Relaxed structures: P-62m TaN(10-11) on Fddd TiSi2(111)

4 cells of TaN(10-11) on 5 of TiSi2(111), with [01-1-1] along [1-21]; the film is strained by +1.9% and −0.7% in the plane and −0.1% along its normal. The learned potential PET-MAD placed the film on the substrate, for up to three pairs of terminations. DFT then relaxed up to 6 Å on each side of the interface, with the rest of the substrate held and the rest of the film rigid, and the same atoms of each slab alone.

The strained slab of P-62m TaN(10-11) alone (60 N and 60 Ta atoms), relaxed in r2SCAN+rVV10:
120
Lattice="-8.3134 4.729 0 -7.1555 -9.4581 0 0 0 25.6" pbc="T T F"
N -8.543 -8.184 7.101
N -10.911 -3.455 7.101
N -4.966 -3.455 7.101
N -7.334 1.274 7.101
Ta -12.797 -3.307 7.659
Ta -6.852 -3.307 7.659
Ta -9.22 1.422 7.659
Ta -3.274 1.422 7.659
N -14.405 -4.75 7.914
N -8.459 -4.75 7.914
N -10.827 -0.021 7.914
N -4.881 -0.021 7.914
Ta -7.701 -6.621 7.986
Ta -10.069 -1.892 7.986
Ta -4.123 -1.892 7.986
Ta -6.491 2.837 7.987
Ta -10.514 -5.123 8.292
Ta -4.569 -5.123 8.292
Ta -6.937 -0.395 8.292
Ta -0.991 -0.395 8.292
N -5.858 -6.864 8.886
N -8.226 -2.135 8.887
N -2.28 -2.135 8.886
N -4.648 2.594 8.886
N -12.217 -4.138 9.443
N -6.271 -4.139 9.443
N -8.639 0.59 9.443
N -2.694 0.591 9.443
Ta -14.316 -4.013 9.961
Ta -8.371 -4.013 9.961
Ta -10.738 0.716 9.961
Ta -4.793 0.716 9.961
Ta -9.016 -7.262 10.381
N -9.943 -5.432 10.367
Ta -11.383 -2.533 10.381
Ta -5.438 -2.533 10.381
N -12.311 -0.703 10.367
N -6.366 -0.703 10.367
Ta -7.806 2.196 10.381
N -8.733 4.026 10.367
Ta -12.015 -5.825 10.758
Ta -6.07 -5.825 10.758
Ta -8.438 -1.096 10.758
Ta -2.492 -1.096 10.758
N -7.231 -7.561 11.329
N -9.599 -2.832 11.329
N -3.653 -2.832 11.329
N -6.021 1.898 11.329
N -13.629 -4.84 11.851
N -7.683 -4.84 11.851
N -10.051 -0.11 11.851
N -4.105 -0.111 11.851
Ta -9.779 -4.707 12.396
Ta -3.833 -4.707 12.396
Ta -6.201 0.022 12.396
Ta -0.256 0.022 12.396
N -11.328 -6.141 12.8
N -5.382 -6.141 12.8
Ta -12.799 -3.248 12.799
Ta -6.853 -3.248 12.799
N -7.75 -1.412 12.8
N -1.804 -1.412 12.8
Ta -9.221 1.481 12.799
Ta -3.276 1.481 12.799
Ta -7.484 -6.519 13.208
Ta -9.852 -1.79 13.208
Ta -3.906 -1.79 13.208
Ta -6.274 2.939 13.208
N -8.661 -8.266 13.747
N -11.029 -3.537 13.747
N -5.083 -3.537 13.747
N -7.451 1.192 13.747
N -9.096 -5.532 14.289
N -11.464 -0.803 14.289
N -5.519 -0.803 14.289
N -7.886 3.926 14.289
Ta -11.186 -5.418 14.847
Ta -5.241 -5.418 14.847
Ta -7.608 -0.689 14.847
Ta -1.663 -0.689 14.847
N -6.812 -6.832 15.244
Ta -14.233 -3.943 15.249
Ta -8.287 -3.943 15.249
N -9.18 -2.103 15.244
N -3.234 -2.103 15.244
Ta -10.655 0.786 15.249
Ta -4.71 0.786 15.249
N -5.602 2.626 15.244
Ta -8.897 -7.221 15.634
Ta -11.265 -2.492 15.634
Ta -5.319 -2.492 15.634
Ta -7.687 2.237 15.634
N -12.427 -4.233 16.158
N -6.482 -4.233 16.158
N -8.85 0.496 16.158
N -2.904 0.496 16.158
N -10.495 -6.195 16.751
N -12.863 -1.466 16.751
N -6.918 -1.466 16.751
N -9.285 3.263 16.751
Ta -12.691 -6.181 17.29
Ta -6.745 -6.181 17.29
Ta -9.113 -1.452 17.29
Ta -3.168 -1.452 17.29
Ta -7.211 -9.313 17.651
N -8.262 -7.602 17.744
Ta -9.579 -4.584 17.651
Ta -3.633 -4.584 17.651
N -10.63 -2.873 17.744
N -4.684 -2.873 17.744
Ta -6.001 0.145 17.651
N -7.052 1.856 17.744
Ta -12.72 -3.273 17.927
Ta -6.775 -3.273 17.927
Ta -9.143 1.456 17.927
Ta -3.197 1.456 17.927
N -13.764 -4.849 18.519
N -7.819 -4.849 18.519
N -10.187 -0.12 18.519
N -4.241 -0.12 18.519
